Relaxed structures from a DFT study of Nb on Ti's site in free-standing monolayer TiS3

They can include metastable forms and reference structures, such as a clean host or a free molecule. Learned potentials proposed many of the starting structures, and made any amorphous part.

A slab (NbS144Ti47, charge +1), relaxed in rev-vdW-DF2:
192
Lattice="20.3789 0 0 0 19.9702 0 0 0 22" pbc="T T F"
S 16.976 18.487 8.15
S 0 1.463 8.159
S 3.403 1.468 8.15
S 6.797 1.463 8.159
S 10.19 1.462 8.159
S 13.583 1.462 8.16
S 16.975 1.467 8.153
S 0.003 3.517 8.176
S 3.4 3.524 8.165
S 6.796 3.519 8.161
S 10.191 3.518 8.161
S 13.586 3.518 8.16
S 16.981 3.522 8.164
S 0 6.453 8.168
S 3.396 6.455 8.167
S 6.792 6.454 8.166
S 10.189 6.453 8.164
S 13.586 6.453 8.166
S 16.982 6.453 8.168
S 0 8.508 8.169
S 3.395 8.509 8.169
S 6.792 8.509 8.165
S 10.189 8.509 8.164
S 13.586 8.508 8.164
S 16.984 8.508 8.167
S 0 11.444 8.167
S 3.395 11.443 8.165
S 6.792 11.443 8.163
S 10.189 11.443 8.162
S 13.586 11.443 8.163
S 16.983 11.442 8.166
S 0.001 13.498 8.165
S 3.396 13.498 8.164
S 6.793 13.498 8.163
S 10.189 13.498 8.162
S 13.586 13.498 8.162
S 16.983 13.497 8.163
S 0 16.437 8.17
S 3.399 16.431 8.159
S 6.795 16.435 8.157
S 10.19 16.435 8.157
S 13.584 16.435 8.157
S 16.978 16.431 8.16
S 0.003 18.491 8.155
S 3.406 18.487 8.15
S 6.798 18.491 8.157
S 10.191 18.491 8.157
S 13.584 18.491 8.157
Ti 1.714 2.494 9.655
Ti 5.107 2.492 9.658
Ti 8.496 2.491 9.659
Ti 11.884 2.49 9.659
Ti 15.273 2.492 9.659
Ti 18.665 2.494 9.656
Ti 1.699 7.481 9.667
Ti 5.097 7.482 9.665
Ti 8.492 7.482 9.663
Ti 11.886 7.482 9.663
Ti 15.282 7.482 9.665
Ti 18.68 7.481 9.667
Ti 1.699 12.471 9.664
Ti 5.097 12.47 9.662
Ti 8.492 12.47 9.661
Ti 11.886 12.47 9.661
Ti 15.282 12.47 9.662
Ti 18.68 12.471 9.664
Ti 1.714 17.458 9.651
Ti 5.107 17.46 9.656
Ti 8.496 17.462 9.656
Ti 11.885 17.462 9.656
Ti 15.274 17.461 9.657
Ti 18.665 17.459 9.652
S 1.711 19.961 10.529
S 5.087 19.962 10.547
S 8.488 19.961 10.549
S 11.89 19.961 10.549
S 15.291 19.962 10.549
S 18.666 19.961 10.53
S 1.697 4.979 10.566
S 5.095 4.982 10.561
S 8.492 4.983 10.558
S 11.887 4.982 10.558
S 15.283 4.982 10.56
S 18.683 4.978 10.566
S 1.698 9.976 10.562
S 5.094 9.976 10.56
S 8.491 9.976 10.559
S 11.887 9.976 10.559
S 15.284 9.976 10.56
S 18.681 9.976 10.562
S 1.697 14.974 10.562
S 5.096 14.97 10.556
S 8.492 14.97 10.555
S 11.888 14.97 10.554
S 15.283 14.97 10.556
S 18.683 14.974 10.561
S 0.001 2.477 11.441
S 3.403 2.484 11.442
S 6.795 2.485 11.441
S 10.19 2.485 11.441
S 13.585 2.485 11.441
S 16.978 2.483 11.442
S 0 7.478 11.448
S 3.397 7.478 11.445
S 6.794 7.479 11.444
S 10.189 7.479 11.443
S 13.585 7.479 11.444
S 16.982 7.479 11.445
S 0 12.474 11.445
S 3.397 12.474 11.443
S 6.794 12.473 11.442
S 10.189 12.473 11.441
S 13.585 12.473 11.441
S 16.982 12.474 11.442
S 0.001 17.473 11.436
S 3.402 17.469 11.438
S 6.796 17.467 11.438
S 10.19 17.467 11.438
S 13.585 17.467 11.438
S 16.979 17.47 11.438
Ti 0 4.998 12.348
Ti 3.404 4.989 12.341
Ti 6.798 4.986 12.339
Ti 10.19 4.985 12.339
Ti 13.582 4.986 12.339
Ti 16.976 4.989 12.341
Ti -0.001 9.976 12.342
Ti 3.398 9.976 12.34
Ti 6.794 9.976 12.339
Ti 10.189 9.976 12.339
Ti 13.584 9.976 12.339
Ti 16.98 9.976 12.34
Ti 0 14.954 12.343
Ti 3.404 14.964 12.337
Ti 6.798 14.966 12.336
Ti 10.19 14.967 12.335
Ti 13.582 14.966 12.335
Ti 16.976 14.964 12.336
Nb 0.003 19.96 12.305
Ti 3.441 19.962 12.334
Ti 6.812 19.961 12.334
Ti 10.191 19.961 12.334
Ti 13.571 19.961 12.333
Ti 16.943 19.961 12.334
S 5.103 1.02 13.838
S 8.494 1.019 13.834
S 11.887 1.019 13.833
S 15.278 1.019 13.837
S 18.663 1.02 13.848
S 1.697 3.958 13.837
S 5.095 3.958 13.84
S 8.492 3.956 13.839
S 11.886 3.956 13.838
S 15.282 3.957 13.838
S 18.679 3.96 13.837
S 1.705 6.013 13.848
S 5.1 6.013 13.839
S 8.494 6.012 13.838
S 11.887 6.012 13.838
S 15.281 6.012 13.84
S 18.677 6.014 13.847
S 1.698 8.948 13.838
S 5.095 8.95 13.839
S 8.491 8.949 13.839
S 11.886 8.949 13.838
S 15.283 8.949 13.838
S 18.679 8.949 13.839
S 1.699 11.003 13.84
S 5.095 11.005 13.838
S 8.491 11.005 13.837
S 11.887 11.005 13.837
S 15.283 11.004 13.838
S 18.68 11.004 13.839
S 1.704 13.936 13.84
S 5.099 13.94 13.836
S 8.493 13.94 13.835
S 11.887 13.94 13.835
S 15.282 13.939 13.835
S 18.678 13.937 13.841
S 1.698 15.991 13.836
S 5.096 15.995 13.835
S 8.492 15.996 13.834
S 11.887 15.996 13.834
S 15.283 15.995 13.834
S 18.68 15.992 13.833
S 1.719 18.927 13.844
S 5.103 18.931 13.835
S 8.494 18.931 13.832
S 11.886 18.932 13.832
S 15.276 18.931 13.834
S 18.662 18.929 13.846
S 1.718 1.018 13.85

A slab (NbS240Ti79, charge +1), relaxed in r2SCAN+rVV10:
320
Lattice="27.2093 0 0 0 25.0337 0 0 0 22" pbc="T T F"
S -0.002 1.481 8.162
S 3.406 1.486 8.156
S 6.805 1.48 8.164
S 10.204 1.479 8.168
S 13.605 1.478 8.165
S 17.005 1.478 8.162
S 20.404 1.479 8.166
S 23.801 1.483 8.161
S 0.003 3.515 8.179
S 3.406 3.521 8.169
S 6.806 3.515 8.165
S 10.204 3.514 8.166
S 13.605 3.513 8.165
S 17.005 3.514 8.164
S 20.407 3.514 8.164
S 23.808 3.518 8.167
S 0 6.485 8.169
S 3.4 6.487 8.168
S 6.801 6.485 8.167
S 10.203 6.485 8.166
S 13.605 6.485 8.166
S 17.006 6.485 8.166
S 20.407 6.485 8.167
S 23.808 6.484 8.17
S 0 8.519 8.171
S 3.399 8.521 8.17
S 6.801 8.52 8.167
S 10.203 8.52 8.166
S 13.605 8.52 8.166
S 17.006 8.52 8.166
S 20.408 8.52 8.166
S 23.81 8.519 8.168
S 0 11.49 8.168
S 3.401 11.49 8.168
S 6.802 11.49 8.167
S 10.203 11.49 8.166
S 13.605 11.49 8.166
S 17.006 11.49 8.166
S 20.408 11.49 8.167
S 23.809 11.49 8.168
S 0 13.525 8.168
S 3.401 13.525 8.168
S 6.802 13.525 8.167
S 10.203 13.525 8.166
S 13.605 13.525 8.166
S 17.006 13.525 8.166
S 20.408 13.525 8.167
S 23.809 13.525 8.168
S 0 16.496 8.17
S 3.399 16.496 8.168
S 6.801 16.496 8.166
S 10.203 16.496 8.166
S 13.605 16.496 8.166
S 17.006 16.496 8.166
S 20.408 16.495 8.166
S 23.809 16.495 8.169
S 0.001 18.53 8.169
S 3.401 18.531 8.169
S 6.802 18.53 8.167
S 10.203 18.531 8.166
S 13.605 18.531 8.166
S 17.006 18.531 8.166
S 20.407 18.53 8.166
S 23.809 18.529 8.167
S 0 21.501 8.178
S 3.402 21.498 8.166
S 6.804 21.501 8.164
S 10.204 21.502 8.166
S 13.605 21.502 8.165
S 17.005 21.502 8.164
S 20.405 21.501 8.165
S 23.804 21.496 8.169
S 0.004 23.535 8.162
S 3.41 23.532 8.159
S 6.808 23.537 8.165
S 10.205 23.538 8.167
S 13.605 23.538 8.165
S 17.005 23.537 8.163
S 20.406 23.536 8.164
S 23.805 23.531 8.157
Ti 1.716 2.502 9.66
Ti 5.115 2.5 9.665
Ti 8.511 2.498 9.665
Ti 11.906 2.496 9.665
Ti 15.303 2.496 9.665
Ti 18.7 2.497 9.665
Ti 22.095 2.5 9.666
Ti 25.494 2.502 9.661
Ti 1.701 7.504 9.669
Ti 5.104 7.504 9.668
Ti 8.505 7.503 9.666
Ti 11.905 7.503 9.666
Ti 15.305 7.503 9.666
Ti 18.704 7.503 9.666
Ti 22.105 7.503 9.667
Ti 25.507 7.503 9.669
Ti 1.701 12.508 9.668
Ti 5.103 12.508 9.667
Ti 8.504 12.508 9.666
Ti 11.904 12.508 9.666
Ti 15.305 12.508 9.666
Ti 18.705 12.508 9.666
Ti 22.106 12.508 9.667
Ti 25.508 12.508 9.668
Ti 1.702 17.512 9.669
Ti 5.104 17.512 9.667
Ti 8.505 17.512 9.666
Ti 11.905 17.513 9.665
Ti 15.304 17.513 9.665
Ti 18.704 17.512 9.666
Ti 22.105 17.512 9.667
Ti 25.508 17.512 9.669
Ti 1.716 22.514 9.66
Ti 5.115 22.516 9.664
Ti 8.511 22.518 9.665
Ti 11.906 22.52 9.665
Ti 15.303 22.52 9.665
Ti 18.7 22.518 9.665
Ti 22.095 22.516 9.665
Ti 25.494 22.514 9.659
S 1.713 25.026 10.535
S 25.494 25.023 10.536
S 1.698 4.991 10.57
S 5.102 4.995 10.564
S 8.503 4.996 10.562
S 11.904 4.997 10.561
S 15.305 4.997 10.561
S 18.706 4.996 10.561
S 22.107 4.995 10.564
S 25.511 4.989 10.57
S 1.7 10.002 10.565
S 5.101 10.003 10.563
S 8.503 10.004 10.562
S 11.904 10.004 10.561
S 15.305 10.004 10.561
S 18.707 10.004 10.562
S 22.108 10.003 10.563
S 25.509 10.002 10.565
S 1.7 15.013 10.565
S 5.101 15.012 10.563
S 8.503 15.012 10.562
S 11.904 15.012 10.561
S 15.305 15.012 10.561
S 18.707 15.012 10.562
S 22.108 15.012 10.563
S 25.509 15.013 10.565
S 1.699 20.026 10.569
S 5.102 20.02 10.563
S 8.503 20.019 10.561
S 11.904 20.019 10.56
S 15.305 20.019 10.56
S 18.707 20.019 10.561
S 22.107 20.02 10.563
S 25.512 20.025 10.569
S 5.096 25.025 10.553
S 8.498 25.025 10.557
S 11.902 25.025 10.558
S 15.307 25.025 10.558
S 18.71 25.025 10.557
S 22.113 25.024 10.555
S 0.001 2.479 11.437
S 3.406 2.49 11.436
S 6.805 2.492 11.437
S 10.204 2.492 11.438
S 13.605 2.493 11.436
S 17.006 2.493 11.434
S 20.406 2.492 11.436
S 23.804 2.488 11.436
S 0 7.497 11.44
S 3.401 7.498 11.438
S 6.802 7.5 11.436
S 10.203 7.5 11.436
S 13.605 7.5 11.435
S 17.006 7.5 11.436
S 20.407 7.499 11.436
S 23.808 7.498 11.437
S 0 12.508 11.438
S 3.401 12.508 11.437
S 6.802 12.508 11.436
S 10.203 12.508 11.435
S 13.605 12.508 11.435
S 17.006 12.508 11.435
S 20.407 12.508 11.436
S 23.808 12.508 11.437
S 0 17.518 11.44
S 3.401 17.518 11.437
S 6.802 17.516 11.436
S 10.203 17.516 11.435
S 13.605 17.515 11.435
S 17.006 17.516 11.435
S 20.407 17.516 11.436
S 23.808 17.517 11.437
S 0.001 22.537 11.436
S 3.407 22.527 11.436
S 6.805 22.524 11.436
S 10.204 22.523 11.437
S 13.605 22.523 11.436
S 17.006 22.523 11.435
S 20.406 22.524 11.436
S 23.805 22.526 11.436
Ti 0 5.017 12.343
Ti 3.409 5.005 12.334
Ti 6.809 5.001 12.332
Ti 10.207 5 12.331
Ti 13.605 5 12.33
Ti 17.003 5 12.33
Ti 20.401 5.001 12.332
Ti 23.801 5.005 12.334
Ti 0 10.007 12.334
Ti 3.403 10.006 12.333
Ti 6.804 10.006 12.332
Ti 10.205 10.006 12.331
Ti 13.605 10.005 12.331
Ti 17.005 10.006 12.331
Ti 20.405 10.006 12.332
Ti 23.807 10.006 12.333
Ti 0 15.008 12.334
Ti 3.403 15.009 12.333
Ti 6.804 15.01 12.331
Ti 10.205 15.01 12.331
Ti 13.605 15.01 12.331
Ti 17.005 15.01 12.331
Ti 20.405 15.01 12.331
Ti 23.806 15.009 12.333
Ti 0.001 19.999 12.342
Ti 3.409 20.011 12.334
Ti 6.809 20.014 12.332
Ti 10.207 20.015 12.331
Ti 13.605 20.016 12.33
Ti 17.003 20.016 12.331
Ti 20.401 20.014 12.332
Ti 23.801 20.011 12.333
Nb 0.003 25.025 12.3
Ti 3.448 25.026 12.327
Ti 6.825 25.025 12.329
Ti 10.212 25.025 12.332
Ti 13.605 25.025 12.329
Ti 16.998 25.025 12.327
Ti 20.388 25.025 12.328
Ti 23.766 25.024 12.327
S 1.719 1.009 13.844
S 5.11 1.01 13.832
S 8.506 1.009 13.83
S 11.904 1.009 13.83
S 15.305 1.009 13.83
S 18.706 1.009 13.83
S 22.103 1.009 13.831
S 25.492 1.012 13.839
S 1.698 3.986 13.832
S 5.102 3.984 13.835
S 8.504 3.982 13.832
S 11.905 3.982 13.831
S 15.305 3.982 13.831
S 18.705 3.982 13.832
S 22.106 3.983 13.832
S 25.507 3.988 13.834
S 1.708 6.02 13.842
S 5.107 6.019 13.833
S 8.505 6.017 13.832
S 11.905 6.017 13.831
S 15.305 6.017 13.831
S 18.705 6.017 13.832
S 22.105 6.018 13.834
S 25.506 6.022 13.84
S 1.7 8.988 13.832
S 5.102 8.989 13.832
S 8.503 8.988 13.831
S 11.904 8.988 13.831
S 15.305 8.988 13.831
S 18.706 8.988 13.831
S 22.107 8.988 13.832
S 25.508 8.989 13.833
S 1.701 11.023 13.834
S 5.102 11.023 13.832
S 8.503 11.023 13.831
S 11.904 11.023 13.831
S 15.305 11.023 13.831
S 18.706 11.023 13.831
S 22.107 11.023 13.832
S 25.508 11.023 13.834
S 1.701 13.992 13.833
S 5.102 13.993 13.832
S 8.503 13.993 13.831
S 11.904 13.993 13.831
S 15.305 13.993 13.831
S 18.706 13.993 13.831
S 22.107 13.993 13.832
S 25.508 13.992 13.833
S 1.701 16.026 13.833
S 5.102 16.028 13.831
S 8.503 16.028 13.831
S 11.904 16.028 13.831
S 15.305 16.028 13.831
S 18.706 16.028 13.831
S 22.107 16.027 13.832
S 25.508 16.027 13.832
S 1.706 18.993 13.839
S 5.106 18.998 13.834
S 8.505 18.998 13.831
S 11.905 18.999 13.831
S 15.305 18.999 13.831
S 18.705 18.998 13.831
S 22.105 18.996 13.832
S 25.505 18.995 13.841
S 1.7 21.027 13.835
S 5.103 21.033 13.833
S 8.504 21.033 13.831
S 11.904 21.034 13.831
S 15.305 21.034 13.831
S 18.706 21.033 13.832
S 22.107 21.031 13.833
S 25.509 21.029 13.831
S 1.72 24.004 13.838
S 5.107 24.007 13.832
S 8.504 24.006 13.83
S 11.904 24.007 13.829
S 15.305 24.007 13.829
S 18.704 24.007 13.83
S 22.1 24.005 13.83
S 25.492 24.006 13.843

A slab (NbS144Ti47, net moment 1 μB), relaxed in rev-vdW-DF2:
192
Lattice="20.3789 0 0 0 19.9702 0 0 0 22" pbc="T T F"
S -0.001 1.461 8.147
S 3.401 1.465 8.141
S 16.976 1.464 8.142
S 3.402 3.521 8.149
S 16.978 3.521 8.148
S 3.401 16.431 8.15
S 0.001 18.491 8.148
S 3.402 18.488 8.143
S 16.977 18.487 8.142
S 6.794 1.459 8.153
S 10.189 1.459 8.153
S 13.584 1.459 8.153
S 0.001 3.517 8.152
S 6.796 3.516 8.152
S 10.19 3.516 8.154
S 13.584 3.516 8.152
S 0 6.453 8.157
S 3.396 6.453 8.156
S 6.792 6.452 8.155
S 10.189 6.452 8.155
S 13.586 6.452 8.156
S 16.983 6.453 8.157
S 0 8.509 8.157
S 3.396 8.51 8.157
S 6.793 8.509 8.155
S 10.189 8.509 8.155
S 13.586 8.509 8.155
S 16.983 8.509 8.157
S 0 11.445 8.158
S 3.395 11.444 8.157
S 6.792 11.444 8.156
S 10.189 11.444 8.156
S 13.586 11.444 8.156
S 16.983 11.444 8.158
S 0 13.501 8.159
S 3.396 13.501 8.159
S 6.793 13.501 8.157
S 10.19 13.501 8.156
S 13.586 13.501 8.157
S 16.983 13.5 8.158
S 0 16.435 8.154
S 6.795 16.436 8.154
S 10.189 16.436 8.155
S 13.583 16.436 8.154
S 16.977 16.431 8.15
S 6.794 18.493 8.154
S 10.19 18.493 8.154
S 13.585 18.493 8.153
Ti 1.71 2.492 9.641
Ti 18.669 2.492 9.641
Ti 1.71 17.46 9.643
Ti 18.669 17.46 9.643
Ti 5.101 2.488 9.652
Ti 8.493 2.487 9.654
Ti 11.885 2.487 9.654
Ti 15.278 2.489 9.652
Ti 1.699 7.48 9.657
Ti 5.096 7.48 9.656
Ti 8.492 7.48 9.656
Ti 11.887 7.48 9.656
Ti 15.283 7.481 9.656
Ti 18.68 7.48 9.657
Ti 1.699 12.472 9.659
Ti 5.096 12.472 9.658
Ti 8.492 12.472 9.657
Ti 11.887 12.472 9.657
Ti 15.283 12.472 9.658
Ti 18.68 12.472 9.659
Ti 5.101 17.464 9.654
Ti 8.493 17.465 9.656
Ti 11.885 17.465 9.656
Ti 15.278 17.464 9.653
S 5.094 4.983 10.549
S 8.491 4.983 10.549
S 11.888 4.983 10.549
S 15.284 4.983 10.549
S 1.718 19.961 10.518
S 5.093 19.961 10.545
S 8.491 19.961 10.548
S 11.888 19.961 10.548
S 15.286 19.961 10.545
S 18.66 19.961 10.517
S 1.695 4.981 10.551
S 18.683 4.981 10.552
S 1.697 9.976 10.553
S 5.094 9.976 10.552
S 8.491 9.976 10.551
S 11.888 9.976 10.551
S 15.284 9.976 10.552
S 18.681 9.976 10.553
S 1.696 14.972 10.554
S 5.094 14.97 10.551
S 8.491 14.969 10.55
S 11.888 14.969 10.55
S 15.285 14.97 10.551
S 18.683 14.972 10.554
S 0 2.479 11.429
S 3.394 2.486 11.43
S 6.791 2.487 11.432
S 10.189 2.487 11.433
S 13.587 2.487 11.432
S 16.985 2.486 11.43
S 0 7.479 11.436
S 3.396 7.479 11.434
S 6.793 7.48 11.434
S 10.189 7.48 11.433
S 13.586 7.48 11.434
S 16.982 7.479 11.434
S 0 12.474 11.438
S 3.396 12.473 11.436
S 6.793 12.473 11.435
S 10.189 12.473 11.435
S 13.586 12.473 11.435
S 16.982 12.473 11.436
S 0 17.474 11.43
S 3.394 17.467 11.431
S 6.791 17.465 11.434
S 10.19 17.465 11.434
S 13.588 17.465 11.433
S 16.985 17.467 11.431
Ti 0 4.995 12.333
Ti 3.4 4.986 12.326
Ti 6.795 4.983 12.327
Ti 10.189 4.983 12.327
Ti 13.583 4.983 12.327
Ti 16.979 4.986 12.327
Ti 0 9.976 12.331
Ti 3.398 9.976 12.329
Ti 6.794 9.976 12.329
Ti 10.189 9.976 12.329
Ti 13.585 9.976 12.329
Ti 16.981 9.976 12.329
Ti 0 14.958 12.335
Ti 3.4 14.966 12.329
Ti 6.795 14.969 12.329
Ti 10.189 14.969 12.329
Ti 13.583 14.969 12.329
Ti 16.979 14.966 12.328
Nb 0 19.961 12.304
Ti 3.415 19.962 12.326
Ti 6.798 19.961 12.326
Ti 10.189 19.961 12.328
Ti 13.581 19.961 12.326
Ti 16.965 19.961 12.326
S 5.096 1.02 13.831
S 8.491 1.019 13.83
S 11.889 1.019 13.83
S 15.284 1.019 13.831
S 1.696 3.957 13.822
S 5.093 3.955 13.826
S 8.491 3.955 13.827
S 11.887 3.954 13.827
S 15.285 3.955 13.826
S 18.681 3.957 13.823
S 1.702 6.012 13.836
S 5.097 6.011 13.829
S 8.492 6.011 13.828
S 11.887 6.011 13.828
S 15.283 6.011 13.829
S 18.678 6.013 13.835
S 1.699 8.947 13.829
S 5.095 8.947 13.829
S 8.491 8.947 13.829
S 11.887 8.947 13.829
S 15.284 8.947 13.829
S 18.68 8.948 13.83
S 1.699 11.003 13.832
S 5.095 11.004 13.83
S 8.491 11.004 13.829
S 11.887 11.004 13.83
S 15.284 11.004 13.83
S 18.68 11.004 13.831
S 1.702 13.938 13.836
S 5.096 13.941 13.831
S 8.492 13.941 13.83
S 11.887 13.941 13.83
S 15.283 13.94 13.831
S 18.678 13.939 13.837
S 1.697 15.994 13.826
S 5.094 15.997 13.828
S 8.491 15.998 13.829
S 11.888 15.998 13.829
S 15.285 15.997 13.828
S 18.681 15.995 13.825
S 5.095 18.934 13.832
S 8.49 18.934 13.83
S 11.889 18.934 13.83
S 15.283 18.933 13.831
S 1.715 1.02 13.859
S 18.664 1.021 13.857
S 1.715 18.932 13.857
S 18.664 18.933 13.859
